Relaxed structures: P21/c ZrO2(110) on P3121 Te(10-10)

2 cells of ZrO2(110) on 3 of Te(10-10), with [1-10] along [1-21-3]; the film is strained by +4.5% and −1.4% in the plane and −1.1% along its normal. The learned potential PET-MAD placed the film on the substrate, for up to three pairs of terminations. DFT then relaxed up to 6 Å on each side of the interface, with the rest of the substrate held and the rest of the film rigid, and the same atoms of each slab alone.

The interface (80 O, 54 Te and 40 Zr atoms), relaxed in r2SCAN+rVV10:
174
Lattice="4.4666 5.9503 0 -8.9331 5.9503 0 0 0 53.76" pbc="T T F"
Te -6.184 5.838 6.788
Te -1.718 5.838 6.788
Te 2.749 5.838 6.788
Te 1.069 1.902 7.701
Te -3.398 7.852 7.701
Te 1.069 7.852 7.701
Te -1.65 3.876 8.813
Te 2.817 3.876 8.813
Te -1.65 9.826 8.813
Te -8.361 5.936 10.709
Te -3.894 5.936 10.709
Te 0.573 5.936 10.709
Te -1.185 1.983 11.722
Te -5.651 7.934 11.722
Te -1.185 7.934 11.722
Te -3.874 3.967 12.748
Te 0.592 3.967 12.748
Te -3.874 9.917 12.748
Te -6.107 5.95 14.564
Te -1.641 5.95 14.564
Te 2.826 5.95 14.564
Te 1.048 1.983 15.59
Te -3.418 7.934 15.59
Te 1.048 7.934 15.59
Te -1.641 3.967 16.616
Te 2.826 3.967 16.616
Te -1.641 9.917 16.616
Te -8.341 5.95 18.432
Te -3.874 5.95 18.432
Te 0.592 5.95 18.432
Te -1.185 1.983 19.458
Te -5.651 7.934 19.458
Te -1.185 7.934 19.458
Te -3.874 3.967 20.484
Te 0.592 3.967 20.484
Te -3.874 9.917 20.484
Te -6.107 5.95 22.3
Te -1.641 5.95 22.3
Te 2.826 5.95 22.3
Te 1.048 1.983 23.326
Te -3.418 7.934 23.326
Te 1.048 7.934 23.326
Te -1.652 3.987 24.322
Te 2.85 3.991 24.348
Te -1.669 9.935 24.366
Te 0.549 5.994 26.036
Te -4.048 5.873 26.287
Te -8.214 6.021 26.393
Te -1.401 7.784 27.067
Te -1.21 1.984 27.283
Te -5.753 7.905 27.315
Te 0.666 3.97 27.972
Te -4.221 3.774 28.149
Te -4.413 10.343 28.708
O -1.938 3.696 30.504
O -6.391 6.659 30.511
O 0.229 2.37 30.613
O -4.219 5.394 30.619
O -5.165 9.411 30.592
O -0.613 6.477 30.65
Zr -1.642 1.537 30.804
Zr -6.135 4.523 30.78
O 1.882 5.561 30.846
O -2.635 8.527 30.873
Zr 0.012 4.55 30.971
Zr -4.421 7.443 31.007
O -0.415 0.331 31.934
O -4.88 3.33 31.889
Zr -3.083 4.357 32.116
Zr -7.554 7.328 32.096
Zr -1.305 7.417 32.214
Zr 3.118 4.452 32.269
O -2.464 2.197 32.447
O -6.948 5.161 32.44
O 1.216 3.633 32.556
O -3.241 6.594 32.582
O -1.073 5.005 32.688
O -5.516 8.013 32.66
O -0.117 7.107 33.994
O -4.592 10.086 33.995
O 2.149 5.673 34.067
O -2.327 8.663 34.096
O -3.306 3.943 34.172
O -7.757 6.935 34.168
Zr 0.227 4.76 34.322
Zr -4.224 7.742 34.325
Zr -2.517 1.865 34.481
Zr -6.978 4.845 34.48
O -0.79 2.958 34.709
O -5.25 5.932 34.695
O 1.559 3.585 35.484
O -2.907 6.56 35.484
Zr 3.271 4.692 35.764
Zr -1.196 7.667 35.764
Zr 0.555 1.803 35.924
Zr -3.912 4.778 35.924
O -0.383 5.591 36.038
O -4.85 8.566 36.038
O 3.092 6.848 36.148
O -1.374 9.823 36.148
O -3.594 2.416 36.216
O -8.061 5.391 36.216
O -2.637 4.466 37.596
O -7.104 7.442 37.596
O -0.388 3.013 37.665
O -4.854 5.988 37.665
O 3.089 4.267 37.773
O -1.378 7.242 37.773
Zr -2.317 2.106 37.888
Zr -6.784 5.081 37.888
Zr -0.568 5.169 38.047
Zr -5.034 8.144 38.047
O 1.145 6.274 38.329
O -3.322 9.249 38.329
O -0.969 0.933 39.082
O -5.436 3.908 39.082
Zr 0.742 2.04 39.362
Zr -3.724 5.015 39.362
Zr 2.493 5.101 39.522
Zr -1.974 8.076 39.522
O -2.912 2.939 39.636
O -7.378 5.915 39.636
O 0.564 4.197 39.746
O -3.903 7.172 39.746
O -1.656 5.715 39.814
O -6.123 8.69 39.814
O -0.699 7.765 41.194
O -5.166 10.74 41.194
O 1.55 6.311 41.263
O -2.916 9.287 41.263
O 0.56 1.615 41.371
O -3.906 4.59 41.371
Zr -0.379 5.405 41.485
Zr -4.846 8.38 41.485
Zr -3.096 2.517 41.645
Zr -7.563 5.492 41.645
O -1.384 3.623 41.927
O -5.85 6.598 41.927
O 0.955 4.261 42.703
O -3.511 7.236 42.703
Zr 2.692 5.344 42.907
Zr -1.775 8.319 42.907
Zr -0.068 2.444 43.081
Zr -4.535 5.419 43.081
O -1.006 6.224 43.237
O -5.472 9.2 43.237
O -1.955 1.522 43.308
O -6.422 4.497 43.308
O -4.163 3.081 43.422
O -8.629 6.056 43.422
O 1.221 2.232 44.741
O -3.245 5.207 44.741
O -1.075 3.589 44.88
O 2.651 5.001 44.943
O -5.541 6.564 44.88
O -1.816 7.977 44.943
Zr -2.997 2.789 45.225
Zr -7.464 5.764 45.225
Zr -1.207 5.809 45.317
Zr -5.673 8.784 45.317
O 0.583 6.854 45.451
O -3.883 9.829 45.451
Zr 0.152 2.694 46.427
Zr -4.314 5.669 46.427
Zr 1.831 5.667 46.545
Zr -2.636 8.642 46.545
O -1.72 1.649 46.622
O -6.186 4.624 46.622
O -3.694 3.739 46.788
O -0.036 4.831 46.832
O -8.161 6.714 46.788
O -4.502 7.806 46.832
O 2.107 3.526 46.919
O -2.359 6.501 46.919

The strained slab of P21/c ZrO2(110) alone (80 O and 40 Zr atoms), relaxed in r2SCAN+rVV10:
120
Lattice="4.4666 5.9503 0 -8.9331 5.9503 0 0 0 30.24" pbc="T T F"
O -1.941 3.713 6.914
O -6.408 6.688 6.914
O 0.202 2.397 6.993
O -4.265 5.372 6.993
O -0.6 6.478 7.059
O -5.066 9.453 7.06
O 1.889 5.581 7.197
O -2.578 8.556 7.197
Zr -1.675 1.563 7.279
Zr -6.142 4.538 7.279
Zr 0.011 4.545 7.397
Zr -4.455 7.519 7.397
O -0.441 0.4 8.396
O -4.907 3.375 8.396
Zr -3.1 4.403 8.507
Zr -7.567 7.378 8.507
Zr 3.161 4.456 8.61
Zr -1.306 7.431 8.61
O -2.515 2.234 8.875
O 1.226 3.659 8.945
O -6.981 5.209 8.875
O -3.24 6.634 8.945
O -1.066 5.015 9.086
O -5.533 7.99 9.086
O -0.145 7.132 10.406
O -4.611 10.107 10.406
O 2.116 5.717 10.514
O -2.351 8.692 10.514
O -3.299 3.997 10.59
O -7.765 6.972 10.59
Zr 0.223 4.795 10.743
Zr -4.243 7.77 10.743
Zr -2.534 1.897 10.911
Zr -7.001 4.872 10.911
O -0.798 2.979 11.112
O -5.265 5.955 11.112
O 1.541 3.616 11.9
O -2.926 6.591 11.9
Zr 3.252 4.723 12.18
Zr -1.215 7.698 12.18
Zr 0.536 1.833 12.339
Zr -3.93 4.809 12.339
O -0.402 5.622 12.454
O -4.868 8.597 12.454
O -1.393 0.929 12.564
O -3.613 2.447 12.632
O -5.86 3.904 12.564
O -8.079 5.422 12.632
O -2.656 4.497 14.011
O -7.123 7.473 14.011
O -0.406 3.044 14.08
O -4.873 6.019 14.08
O 3.07 4.298 14.189
O -1.396 7.273 14.189
Zr -2.336 2.137 14.303
Zr -6.803 5.112 14.303
Zr -0.586 5.2 14.463
Zr -5.053 8.175 14.463
O 1.126 6.305 14.744
O -3.34 9.28 14.744
O -0.988 0.964 15.498
O -5.454 3.939 15.498
Zr 0.723 2.071 15.778
Zr -3.743 5.046 15.778
Zr 2.474 5.132 15.937
Zr -1.992 8.107 15.937
O -2.93 2.97 16.052
O -7.397 5.946 16.052
O 0.545 4.228 16.162
O -1.675 5.746 16.229
O -3.922 7.203 16.162
O -6.141 8.721 16.229
O -0.718 7.796 17.609
O -5.185 10.771 17.609
O 1.532 6.342 17.678
O -2.935 9.317 17.678
O 0.542 1.646 17.787
O -3.925 4.621 17.787
Zr -0.398 5.435 17.901
Zr -4.865 8.411 17.901
Zr -3.115 2.548 18.061
Zr -7.581 5.523 18.061
O -1.402 3.654 18.342
O -5.869 6.629 18.342
O 0.937 4.292 19.118
O -3.53 7.267 19.118
Zr 2.673 5.374 19.322
Zr -1.793 8.35 19.322
Zr -0.087 2.475 19.496
Zr -4.554 5.45 19.496
O -1.974 1.553 19.723
O -6.441 4.528 19.723
O -1.025 6.255 19.652
O -5.491 9.23 19.652
O -4.181 3.112 19.837
O -8.648 6.087 19.837
O 1.203 2.263 21.156
O -3.264 5.238 21.156
O -1.093 3.62 21.295
O -5.56 6.595 21.295
O 2.632 5.032 21.359
O -1.834 8.008 21.359
Zr -3.016 2.82 21.641
Zr -7.482 5.795 21.641
Zr -1.225 5.84 21.733
Zr -5.692 8.815 21.733
O 0.565 6.885 21.867
O -3.902 9.86 21.867
Zr 0.134 2.725 22.843
Zr -4.333 5.7 22.843
O -1.738 1.68 23.037
O -6.205 4.655 23.037
Zr 1.812 5.698 22.961
Zr -2.654 8.673 22.961
O -3.713 3.77 23.203
O -0.054 4.862 23.247
O -8.18 6.745 23.203
O -4.521 7.837 23.247
O 2.089 3.557 23.334
O -2.378 6.532 23.334
